Relaxed structures from a DFT study of an adatom of K on free-standing monolayer 2H-MoSe2

They can include metastable forms and reference structures, such as a clean host or a free molecule. Learned potentials proposed many of the starting structures, and made any amorphous part.

A slab (KMo36Se72, net moment 1 μB), relaxed in HSE06:
109
Lattice="19.6876 0 0 -9.8438 17.05 0 0 0 19" pbc="T T F"
Se 3.288 1.894 6.549
Se 6.565 1.895 6.545
Se 9.842 1.895 6.546
Se 13.118 1.894 6.548
Se 4.924 4.738 6.545
Se 8.203 4.736 6.543
Se 11.483 4.738 6.545
Se -3.281 7.58 6.548
Se 0 7.58 6.547
Se 3.283 7.579 6.544
Se 6.564 7.577 6.543
Se 9.843 7.577 6.543
Se 13.123 7.579 6.544
Se -4.922 10.419 6.544
Se -1.641 10.419 6.544
Se 1.64 10.419 6.544
Se 4.92 10.418 6.545
Se 8.203 10.416 6.546
Se 11.486 10.418 6.545
Se -6.561 13.258 6.548
Se -3.28 13.26 6.544
Se -0.001 13.26 6.544
Se 3.28 13.258 6.548
Se 6.562 13.255 6.548
Se 9.844 13.254 6.548
Se -4.92 16.102 6.547
Se -1.641 16.101 6.544
Se 1.638 16.102 6.547
Se 0.005 1.899 6.56
Se 16.402 1.9 6.56
Se -1.641 4.739 6.551
Se 1.645 4.74 6.551
Se 14.761 4.74 6.551
Se -8.197 16.1 6.552
Se 4.916 16.1 6.553
Se 8.204 16.097 6.565
Mo 0.017 -0.001 8.201
Mo 3.289 0 8.199
Mo 6.565 -0.001 8.194
Mo 13.117 0 8.199
Mo 1.659 2.848 8.201
Mo 4.927 2.845 8.196
Mo 8.203 2.843 8.193
Mo 11.479 2.844 8.196
Mo 14.747 2.848 8.201
Mo -1.64 2.854 8.202
Mo -3.281 5.688 8.199
Mo -0.001 5.689 8.199
Mo 3.288 5.688 8.196
Mo 6.564 5.684 8.193
Mo 9.842 5.684 8.193
Mo 13.119 5.689 8.196
Mo -4.924 8.526 8.194
Mo -1.641 8.528 8.195
Mo 1.643 8.526 8.194
Mo 4.924 8.524 8.193
Mo 8.203 8.522 8.193
Mo 11.483 8.524 8.193
Mo -6.56 11.363 8.194
Mo -3.281 11.366 8.193
Mo 0 11.366 8.193
Mo 3.279 11.364 8.194
Mo 6.561 11.361 8.196
Mo 9.846 11.361 8.196
Mo -4.919 14.207 8.195
Mo -1.641 14.207 8.193
Mo 1.637 14.208 8.195
Mo 4.922 14.2 8.199
Mo 8.203 14.184 8.201
Mo 11.485 14.2 8.199
Mo -0.003 17.048 8.194
Mo 6.547 17.048 8.201
Se 0.016 1.905 9.836
Se 3.297 1.895 9.846
Se 6.568 1.895 9.842
Se 9.839 1.895 9.842
Se 13.109 1.895 9.846
Se 16.391 1.906 9.835
Se -1.641 4.748 9.848
Se 1.65 4.748 9.844
Se 4.927 4.74 9.843
Se 8.203 4.736 9.842
Se 11.479 4.74 9.843
Se 14.756 4.747 9.844
Se -3.282 7.585 9.843
Se 0.001 7.585 9.844
Se 3.284 7.581 9.843
Se 6.564 7.577 9.842
Se 9.842 7.577 9.842
Se 13.122 7.581 9.843
Se -4.921 10.42 9.843
Se -1.641 10.421 9.843
Se 1.64 10.42 9.842
Se 4.919 10.415 9.843
Se 8.203 10.412 9.842
Se 11.488 10.415 9.843
Se 6.558 13.247 9.847
Se 9.848 13.247 9.847
Se -6.557 13.255 9.843
Se -3.279 13.26 9.842
Se -0.002 13.26 9.842
Se 3.276 13.255 9.843
Se -8.19 16.096 9.846
Se -4.915 16.1 9.844
Se -1.641 16.1 9.843
Se 1.634 16.101 9.844
Se 4.909 16.095 9.846
Se 8.204 16.085 9.831
K 18.046 0.941 12.457

A slab (KMo36Se72, charge -1), relaxed in r2SCAN+rVV10:
109
Lattice="19.822 0 0 -9.911 17.1663 0 0 0 19" pbc="T T F"
Se 0.003 1.909 6.63
Se 3.316 1.911 6.615
Se 6.614 1.908 6.618
Se 9.914 1.907 6.615
Se 13.213 1.908 6.618
Se 16.511 1.91 6.615
Se -1.653 4.772 6.615
Se 1.658 4.772 6.615
Se 4.963 4.768 6.618
Se 8.264 4.767 6.617
Se 11.564 4.767 6.617
Se 14.864 4.768 6.618
Se -3.303 7.629 6.614
Se 0.003 7.63 6.613
Se 3.308 7.63 6.614
Se 6.612 7.626 6.615
Se 9.914 7.625 6.616
Se 13.216 7.627 6.615
Se -4.952 10.486 6.614
Se -1.649 10.489 6.613
Se 1.654 10.489 6.613
Se 4.957 10.486 6.614
Se 8.263 10.483 6.618
Se 11.565 10.483 6.618
Se -6.602 13.344 6.616
Se -3.299 13.348 6.613
Se 0.003 13.349 6.613
Se 3.304 13.349 6.613
Se 6.607 13.343 6.616
Se 9.914 13.339 6.615
Se -8.253 16.209 6.631
Se -4.947 16.211 6.616
Se -1.647 16.211 6.615
Se 1.652 16.211 6.614
Se 4.952 16.211 6.616
Se 8.258 16.209 6.63
Mo 0.002 -0.002 8.28
Mo 3.324 0.011 8.27
Mo 6.616 -0.001 8.27
Mo 9.914 0.001 8.269
Mo 13.211 -0.001 8.269
Mo 16.504 0.01 8.27
Mo 1.673 2.868 8.27
Mo 4.963 2.862 8.274
Mo 8.266 2.86 8.271
Mo 11.562 2.86 8.271
Mo 14.864 2.862 8.274
Mo 18.154 2.868 8.27
Mo -3.305 5.725 8.269
Mo 0.003 5.726 8.268
Mo 3.31 5.725 8.269
Mo 6.614 5.723 8.271
Mo 9.914 5.72 8.271
Mo 13.214 5.723 8.271
Mo -4.955 8.579 8.268
Mo -1.648 8.582 8.267
Mo 1.654 8.582 8.267
Mo 4.96 8.58 8.268
Mo 8.261 8.576 8.271
Mo 11.566 8.577 8.271
Mo -6.603 11.436 8.27
Mo -3.3 11.443 8.267
Mo 0.002 11.442 8.266
Mo 3.305 11.443 8.267
Mo 6.608 11.436 8.269
Mo 9.914 11.436 8.274
Mo -4.948 14.3 8.269
Mo -1.649 14.301 8.267
Mo 1.654 14.302 8.267
Mo 4.954 14.3 8.269
Mo 8.263 14.282 8.27
Mo 11.565 14.282 8.27
Se 0.003 1.938 9.905
Se 3.317 1.912 9.928
Se 6.617 1.907 9.924
Se 9.914 1.905 9.925
Se 13.21 1.906 9.924
Se 16.511 1.912 9.928
Se -1.654 4.778 9.921
Se 1.66 4.778 9.921
Se 4.963 4.772 9.923
Se 8.263 4.767 9.925
Se 11.564 4.767 9.924
Se 14.865 4.772 9.924
Se -3.302 7.632 9.921
Se 0.003 7.632 9.921
Se 3.307 7.632 9.921
Se 6.61 7.627 9.924
Se 9.914 7.625 9.925
Se 13.218 7.628 9.925
Se -4.949 10.486 9.921
Se -1.648 10.489 9.92
Se 1.654 10.489 9.92
Se 4.955 10.486 9.921
Se 8.259 10.481 9.924
Se 11.568 10.481 9.924
Se -6.597 13.339 9.922
Se -3.297 13.347 9.921
Se 0.003 13.348 9.92
Se 3.303 13.347 9.921
Se 6.602 13.339 9.921
Se 9.913 13.337 9.928
Se -8.229 16.195 9.906
Se -4.94 16.209 9.921
Se -1.645 16.209 9.922
Se 1.65 16.209 9.922
Se 4.946 16.209 9.921
Se 8.234 16.194 9.906
K 0.003 -0.001 12.387

A slab (KMo36Se72, charge -1), relaxed in r2SCAN+rVV10:
109
Lattice="19.822 0 0 -9.911 17.1663 0 0 0 19" pbc="T T F"
Se 0.01 1.913 6.626
Se 3.315 1.909 6.615
Se 6.612 1.908 6.615
Se 9.911 1.907 6.615
Se 13.208 1.908 6.616
Se 16.514 1.912 6.627
Se -1.649 4.775 6.618
Se 1.66 4.777 6.615
Se 4.961 4.771 6.612
Se 8.262 4.77 6.612
Se 11.562 4.771 6.613
Se 14.863 4.776 6.614
Se -3.302 7.633 6.618
Se 0.003 7.633 6.618
Se 3.307 7.633 6.615
Se 6.61 7.63 6.612
Se 9.913 7.63 6.613
Se 13.216 7.633 6.614
Se -4.952 10.492 6.615
Se -1.65 10.492 6.617
Se 1.653 10.492 6.615
Se 4.956 10.489 6.615
Se 8.262 10.487 6.613
Se 11.567 10.489 6.615
Se 6.605 13.344 6.615
Se 9.917 13.344 6.614
Se -6.603 13.351 6.618
Se -3.301 13.352 6.617
Se 0.001 13.352 6.617
Se 3.304 13.35 6.618
Se -8.252 16.211 6.618
Se -4.951 16.213 6.618
Se -1.65 16.212 6.615
Se 1.651 16.212 6.618
Se 4.952 16.21 6.618
Se 8.261 16.206 6.626
Mo 3.31 0.002 8.272
Mo 6.613 0 8.27
Mo 9.91 0 8.27
Mo 13.213 0 8.272
Mo -1.649 2.876 8.271
Mo 1.676 2.875 8.268
Mo 4.964 2.866 8.268
Mo 8.262 2.864 8.268
Mo 11.558 2.866 8.269
Mo 14.848 2.874 8.269
Mo -3.304 5.725 8.272
Mo 0.005 5.726 8.272
Mo 3.313 5.726 8.268
Mo 6.611 5.724 8.267
Mo 9.912 5.723 8.267
Mo 13.211 5.727 8.269
Mo -4.955 8.587 8.27
Mo -1.649 8.586 8.271
Mo 1.655 8.587 8.27
Mo 4.96 8.583 8.267
Mo 8.261 8.582 8.267
Mo 11.564 8.583 8.268
Mo -6.604 11.442 8.27
Mo -3.302 11.445 8.271
Mo 0.003 11.444 8.271
Mo 3.303 11.442 8.27
Mo 6.61 11.437 8.269
Mo 9.913 11.437 8.269
Mo -8.256 14.303 8.272
Mo -4.951 14.305 8.271
Mo -1.65 14.307 8.271
Mo 1.652 14.305 8.271
Mo 4.955 14.302 8.272
Mo 8.262 14.281 8.268
Mo -9.896 17.161 8.271
Mo 6.597 17.16 8.272
Se 0.027 1.923 9.903
Se 3.321 1.912 9.923
Se 6.614 1.909 9.921
Se 9.909 1.909 9.922
Se 13.202 1.911 9.922
Se 16.497 1.922 9.904
Se -1.649 4.78 9.926
Se 1.665 4.781 9.922
Se 4.964 4.773 9.922
Se 8.261 4.771 9.921
Se 11.559 4.773 9.922
Se 14.859 4.78 9.923
Se -3.304 7.635 9.923
Se 0.004 7.635 9.923
Se 3.309 7.633 9.921
Se 6.611 7.629 9.921
Se 9.912 7.63 9.92
Se 13.214 7.633 9.922
Se -4.953 10.491 9.925
Se -1.65 10.493 9.924
Se 1.653 10.492 9.925
Se 4.956 10.487 9.922
Se 8.261 10.484 9.922
Se 11.566 10.487 9.922
Se -6.602 13.348 9.924
Se 3.302 13.348 9.924
Se 6.605 13.338 9.922
Se 9.917 13.338 9.923
Se -3.3 13.352 9.924
Se 0.001 13.351 9.924
Se -8.248 16.208 9.927
Se -4.948 16.213 9.923
Se -1.65 16.213 9.925
Se 1.649 16.212 9.924
Se 4.948 16.208 9.927
Se 8.262 16.184 9.902
K 18.18 0.942 12.388

A slab (KMo36Se72, charge -2, net moment 1 μB), relaxed in r2SCAN+rVV10:
109
Lattice="19.822 0 0 -9.911 17.1663 0 0 0 19" pbc="T T F"
Se 9.91 1.908 6.546
Se 13.212 1.909 6.55
Se 8.259 4.768 6.547
Se 11.562 4.768 6.548
Se 14.863 4.768 6.549
Se -3.305 7.629 6.547
Se -0.001 7.628 6.547
Se 3.304 7.629 6.547
Se 6.608 7.628 6.546
Se 9.911 7.628 6.548
Se 13.213 7.628 6.547
Se -4.956 10.489 6.547
Se -1.652 10.49 6.545
Se 1.651 10.49 6.545
Se 4.956 10.489 6.547
Se 8.26 10.487 6.55
Se -3.305 13.351 6.547
Se 0 13.35 6.545
Se 3.304 13.351 6.547
Se -1.652 16.212 6.548
Se 1.651 16.213 6.547
Se 0 1.905 6.566
Se 3.309 1.909 6.553
Se 6.608 1.909 6.55
Se 16.511 1.911 6.551
Se -1.654 4.769 6.551
Se 1.653 4.768 6.552
Se 4.958 4.767 6.55
Se 11.561 10.487 6.55
Se -6.608 13.349 6.553
Se 6.608 13.349 6.552
Se 9.911 13.344 6.554
Se -8.26 16.212 6.568
Se -4.956 16.214 6.554
Se 4.954 16.213 6.551
Se 8.261 16.213 6.566
Mo 0 -0.001 8.221
Mo 3.313 0.01 8.21
Mo 6.611 0.001 8.202
Mo 9.911 0.001 8.199
Mo 13.211 0.001 8.201
Mo 16.506 0.01 8.206
Mo 1.666 2.865 8.209
Mo 4.96 2.863 8.206
Mo 8.262 2.862 8.201
Mo 11.559 2.86 8.201
Mo 14.861 2.865 8.205
Mo 18.154 2.867 8.206
Mo -0.001 5.724 8.202
Mo 3.307 5.724 8.202
Mo 6.61 5.723 8.201
Mo 9.91 5.721 8.2
Mo 13.213 5.724 8.201
Mo 16.514 5.724 8.202
Mo -1.651 8.584 8.199
Mo 1.65 8.584 8.198
Mo 4.958 8.582 8.199
Mo 8.257 8.58 8.201
Mo 11.564 8.581 8.201
Mo 14.865 8.581 8.2
Mo -3.302 11.443 8.199
Mo -0.001 11.443 8.197
Mo 3.302 11.443 8.198
Mo 6.607 11.439 8.202
Mo 9.911 11.436 8.206
Mo 13.215 11.438 8.203
Mo -4.953 14.303 8.204
Mo -1.652 14.303 8.199
Mo 1.651 14.303 8.198
Mo 4.954 14.303 8.202
Mo 8.262 14.29 8.209
Mo 11.561 14.289 8.209
Se -0.001 1.931 9.853
Se 3.314 1.914 9.867
Se 6.614 1.909 9.856
Se 9.91 1.906 9.854
Se 13.208 1.908 9.855
Se 16.507 1.914 9.863
Se -1.656 4.778 9.856
Se 1.655 4.779 9.856
Se 4.96 4.773 9.856
Se 8.26 4.769 9.854
Se 11.561 4.768 9.853
Se 14.861 4.773 9.856
Se -3.305 7.632 9.852
Se -0.001 7.632 9.852
Se 3.304 7.633 9.852
Se 6.607 7.628 9.854
Se 9.91 7.627 9.853
Se 13.214 7.629 9.855
Se -4.953 10.487 9.853
Se -1.651 10.49 9.852
Se 1.65 10.491 9.851
Se 4.953 10.488 9.852
Se 8.257 10.483 9.856
Se 11.564 10.483 9.856
Se -6.6 13.341 9.857
Se -3.3 13.348 9.853
Se 0 13.349 9.851
Se 3.3 13.349 9.852
Se 6.6 13.342 9.856
Se 9.91 13.337 9.865
Se -8.24 16.2 9.856
Se -4.945 16.21 9.857
Se -1.648 16.21 9.852
Se 1.649 16.211 9.852
Se 4.945 16.211 9.855
Se 8.237 16.2 9.854
K 0.009 -0.001 12.455

A slab (KMo36Se72, charge +1), relaxed in HSE06:
109
Lattice="19.6876 0 0 -9.8438 17.05 0 0 0 19" pbc="T T F"
Se 0 1.893 6.491
Se 3.285 1.894 6.481
Se 6.564 1.894 6.476
Se 9.844 1.893 6.473
Se 13.124 1.895 6.477
Se 16.403 1.895 6.482
Se -1.643 4.735 6.477
Se 1.642 4.735 6.475
Se 4.924 4.735 6.471
Se 8.205 4.735 6.468
Se 11.485 4.735 6.47
Se 14.764 4.735 6.475
Se -3.282 7.579 6.473
Se -0.001 7.577 6.473
Se 3.281 7.578 6.469
Se 6.564 7.577 6.467
Se 9.845 7.577 6.468
Se 13.125 7.578 6.471
Se -4.922 10.42 6.476
Se -1.641 10.421 6.476
Se 1.64 10.421 6.474
Se 4.922 10.42 6.471
Se 8.205 10.419 6.473
Se 11.484 10.419 6.475
Se -6.563 13.26 6.482
Se -3.282 13.262 6.48
Se 0 13.262 6.478
Se 3.282 13.263 6.477
Se 6.564 13.26 6.479
Se 9.845 13.258 6.483
Se -8.203 16.102 6.494
Se -4.92 16.104 6.482
Se -1.64 16.102 6.478
Se 1.64 16.103 6.478
Se 4.921 16.105 6.481
Se 8.203 16.102 6.493
Mo 0 0 8.141
Mo 3.289 0.005 8.136
Mo 6.566 0.001 8.13
Mo 9.844 0.001 8.128
Mo 13.122 0.001 8.13
Mo 16.399 0.005 8.136
Mo 1.649 2.846 8.132
Mo 4.926 2.844 8.128
Mo 8.205 2.843 8.123
Mo 11.483 2.843 8.124
Mo 14.762 2.844 8.13
Mo 18.039 2.846 8.133
Mo -3.284 5.686 8.125
Mo 0 5.683 8.125
Mo 3.284 5.685 8.122
Mo 6.565 5.684 8.119
Mo 9.844 5.683 8.12
Mo 13.123 5.684 8.123
Mo -4.923 8.524 8.124
Mo -1.641 8.525 8.125
Mo 1.641 8.525 8.122
Mo 4.923 8.524 8.12
Mo 8.204 8.523 8.12
Mo 11.484 8.523 8.122
Mo -6.562 11.363 8.129
Mo -3.282 11.366 8.129
Mo 0 11.367 8.127
Mo 3.282 11.366 8.125
Mo 6.562 11.363 8.125
Mo 9.844 11.362 8.13
Mo -4.922 14.208 8.133
Mo -1.64 14.209 8.13
Mo 1.641 14.209 8.129
Mo 4.922 14.208 8.13
Mo 8.203 14.199 8.136
Mo 11.485 14.199 8.137
Se 0.001 1.911 9.777
Se 3.292 1.902 9.782
Se 6.57 1.898 9.777
Se 9.844 1.897 9.776
Se 13.118 1.898 9.778
Se 16.397 1.901 9.783
Se -1.645 4.747 9.777
Se 1.647 4.747 9.775
Se 4.928 4.743 9.772
Se 8.205 4.739 9.771
Se 11.482 4.738 9.773
Se 14.76 4.742 9.776
Se -3.283 7.58 9.775
Se 0.001 7.58 9.774
Se 3.284 7.58 9.771
Se 6.563 7.577 9.769
Se 9.843 7.575 9.771
Se 13.123 7.577 9.773
Se -4.921 10.415 9.778
Se -1.64 10.418 9.777
Se 1.641 10.418 9.775
Se 4.92 10.414 9.774
Se 8.201 10.41 9.775
Se 11.486 10.41 9.777
Se 6.556 13.25 9.78
Se 9.843 13.248 9.784
Se -6.557 13.25 9.782
Se -3.279 13.259 9.781
Se 0.001 13.26 9.78
Se 3.28 13.258 9.778
Se -8.19 16.095 9.779
Se -4.911 16.103 9.782
Se -1.637 16.103 9.78
Se 1.638 16.103 9.78
Se 4.911 16.102 9.781
Se 8.19 16.095 9.779
K 0.002 0 12.533

A slab (KMo36Se72, net moment 1 μB), relaxed in HSE06:
109
Lattice="19.6876 0 0 -9.8438 17.05 0 0 0 19" pbc="T T F"
Se 0 1.901 6.587
Se 3.291 1.9 6.565
Se 6.566 1.895 6.564
Se 9.844 1.895 6.558
Se 13.121 1.894 6.564
Se 16.397 1.899 6.565
Se -1.644 4.74 6.565
Se 1.644 4.741 6.565
Se 4.924 4.739 6.565
Se 8.204 4.736 6.559
Se 11.484 4.736 6.559
Se 14.764 4.738 6.564
Se -3.281 7.58 6.557
Se 0 7.58 6.559
Se 3.282 7.581 6.557
Se 6.564 7.577 6.559
Se 9.844 7.577 6.558
Se 13.124 7.577 6.558
Se -4.919 10.417 6.557
Se -1.64 10.419 6.555
Se 1.64 10.419 6.555
Se 4.919 10.417 6.557
Se 8.202 10.416 6.564
Se 11.486 10.416 6.564
Se -6.56 13.255 6.564
Se -3.278 13.259 6.558
Se 0 13.26 6.555
Se 3.279 13.259 6.558
Se 6.56 13.255 6.564
Se 9.844 13.251 6.564
Se -8.196 16.099 6.586
Se -4.915 16.103 6.564
Se -1.638 16.101 6.557
Se 1.638 16.101 6.557
Se 4.915 16.103 6.564
Se 8.195 16.098 6.586
Mo 3.311 0.017 8.219
Mo 9.844 -0.001 8.207
Mo 16.377 0.016 8.219
Mo 4.928 2.845 8.216
Mo 8.207 2.844 8.209
Mo 11.481 2.843 8.209
Mo 14.76 2.844 8.216
Mo 1.671 2.857 8.219
Mo 18.018 2.856 8.219
Mo -3.282 5.693 8.211
Mo 0 5.69 8.213
Mo 3.282 5.693 8.211
Mo 6.566 5.686 8.21
Mo 9.844 5.683 8.208
Mo 13.121 5.685 8.209
Mo -4.921 8.525 8.207
Mo -1.641 8.528 8.207
Mo 1.641 8.529 8.207
Mo 4.922 8.525 8.208
Mo 8.203 8.521 8.209
Mo 11.485 8.52 8.209
Mo -6.554 11.36 8.21
Mo -3.278 11.364 8.206
Mo 0 11.366 8.205
Mo 3.278 11.364 8.207
Mo 6.555 11.36 8.211
Mo 9.844 11.36 8.215
Mo -4.915 14.204 8.212
Mo -1.637 14.206 8.206
Mo 1.637 14.206 8.206
Mo 4.915 14.204 8.212
Mo 8.204 14.176 8.218
Mo 11.484 14.176 8.218
Mo -3.272 17.045 8.211
Mo 3.271 17.045 8.211
Mo 9.842 17.047 8.227
Se 0 1.923 9.85
Se 3.298 1.903 9.871
Se 6.573 1.893 9.859
Se 9.844 1.894 9.858
Se 13.115 1.893 9.858
Se 16.39 1.903 9.87
Se 4.927 4.745 9.859
Se 8.205 4.737 9.858
Se 11.483 4.737 9.858
Se 14.761 4.745 9.859
Se -1.647 4.751 9.862
Se 1.647 4.752 9.862
Se -3.281 7.585 9.858
Se 0 7.586 9.857
Se 3.281 7.585 9.859
Se 6.563 7.578 9.858
Se 9.844 7.575 9.858
Se 13.125 7.578 9.858
Se -4.915 10.415 9.858
Se -1.638 10.42 9.856
Se 1.639 10.42 9.856
Se 4.916 10.416 9.858
Se 8.198 10.411 9.858
Se 11.49 10.411 9.858
Se -6.551 13.247 9.861
Se 6.552 13.247 9.861
Se 9.844 13.243 9.87
Se -3.273 13.256 9.857
Se 0 13.258 9.856
Se 3.274 13.256 9.857
Se -8.177 16.088 9.85
Se -4.904 16.099 9.861
Se -1.634 16.098 9.858
Se 1.634 16.098 9.858
Se 4.904 16.099 9.861
Se 8.176 16.087 9.851
K 0.001 0 12.445

A slab (KMo36Se72, charge +1), relaxed in rev-vdW-DF2:
109
Lattice="19.8217 0 0 -9.9108 17.1661 0 0 0 19" pbc="T T F"
Se 0.001 1.907 6.493
Se 3.308 1.909 6.482
Se 6.609 1.909 6.475
Se 9.912 1.909 6.471
Se 13.214 1.91 6.475
Se 16.515 1.91 6.482
Se -1.654 4.767 6.478
Se 1.655 4.766 6.478
Se 4.958 4.767 6.475
Se 8.26 4.768 6.471
Se 11.562 4.769 6.471
Se 14.864 4.768 6.475
Se -3.306 7.628 6.471
Se 0 7.626 6.472
Se 3.305 7.628 6.471
Se 6.609 7.628 6.471
Se 9.911 7.628 6.471
Se 13.213 7.628 6.471
Se -4.957 10.489 6.471
Se -1.653 10.49 6.47
Se 1.652 10.489 6.469
Se 4.957 10.489 6.471
Se 8.261 10.488 6.474
Se 11.561 10.488 6.475
Se -6.609 13.349 6.478
Se 6.61 13.35 6.477
Se 9.912 13.347 6.481
Se -3.305 13.352 6.473
Se 0 13.352 6.47
Se 3.306 13.353 6.472
Se -8.259 16.212 6.493
Se -4.955 16.215 6.478
Se -1.651 16.214 6.471
Se 1.652 16.214 6.471
Se 4.956 16.215 6.477
Se 8.26 16.213 6.492
Mo 6.611 0.002 8.149
Mo 9.912 0.002 8.144
Mo 13.212 0.002 8.148
Mo 8.262 2.863 8.146
Mo 11.562 2.863 8.146
Mo 0 5.721 8.149
Mo 3.307 5.723 8.148
Mo 6.61 5.722 8.146
Mo 9.911 5.722 8.145
Mo 13.212 5.723 8.146
Mo 16.515 5.724 8.148
Mo -1.653 8.582 8.144
Mo 1.653 8.582 8.144
Mo 4.957 8.582 8.144
Mo 8.26 8.58 8.146
Mo 11.562 8.58 8.146
Mo 14.864 8.582 8.145
Mo -3.305 11.443 8.144
Mo 0 11.444 8.142
Mo 3.305 11.443 8.143
Mo 6.607 11.44 8.148
Mo 13.214 11.44 8.149
Mo -4.956 14.305 8.15
Mo -1.651 14.306 8.144
Mo 1.652 14.306 8.144
Mo 4.957 14.306 8.149
Mo 0 0 8.165
Mo 3.313 0.005 8.158
Mo 16.51 0.005 8.157
Mo 1.662 2.865 8.158
Mo 4.961 2.863 8.153
Mo 14.862 2.864 8.153
Mo 18.162 2.866 8.158
Mo 9.911 11.438 8.153
Mo 8.26 14.295 8.157
Mo 11.563 14.294 8.158
Se 0.001 1.926 9.822
Se 3.315 1.913 9.83
Se 6.616 1.909 9.822
Se 9.912 1.908 9.819
Se 13.207 1.909 9.822
Se 16.508 1.914 9.829
Se -1.657 4.779 9.824
Se 1.657 4.779 9.824
Se 4.962 4.774 9.822
Se 8.262 4.769 9.819
Se 11.561 4.77 9.819
Se 14.861 4.774 9.822
Se -3.305 7.633 9.819
Se 0 7.633 9.818
Se 3.305 7.633 9.818
Se 6.608 7.629 9.819
Se 9.911 7.626 9.819
Se 13.214 7.629 9.819
Se -4.953 10.487 9.819
Se -1.651 10.491 9.816
Se 1.651 10.49 9.815
Se 4.953 10.487 9.818
Se 8.256 10.482 9.822
Se 11.565 10.482 9.822
Se -6.6 13.341 9.824
Se -3.3 13.349 9.818
Se 3.301 13.349 9.817
Se 6.601 13.341 9.823
Se 9.911 13.338 9.829
Se 0.001 13.351 9.816
Se -8.242 16.202 9.822
Se -4.943 16.211 9.824
Se -1.647 16.212 9.819
Se 1.649 16.212 9.818
Se 4.944 16.211 9.823
Se 8.242 16.203 9.821
K -9.907 17.158 12.531
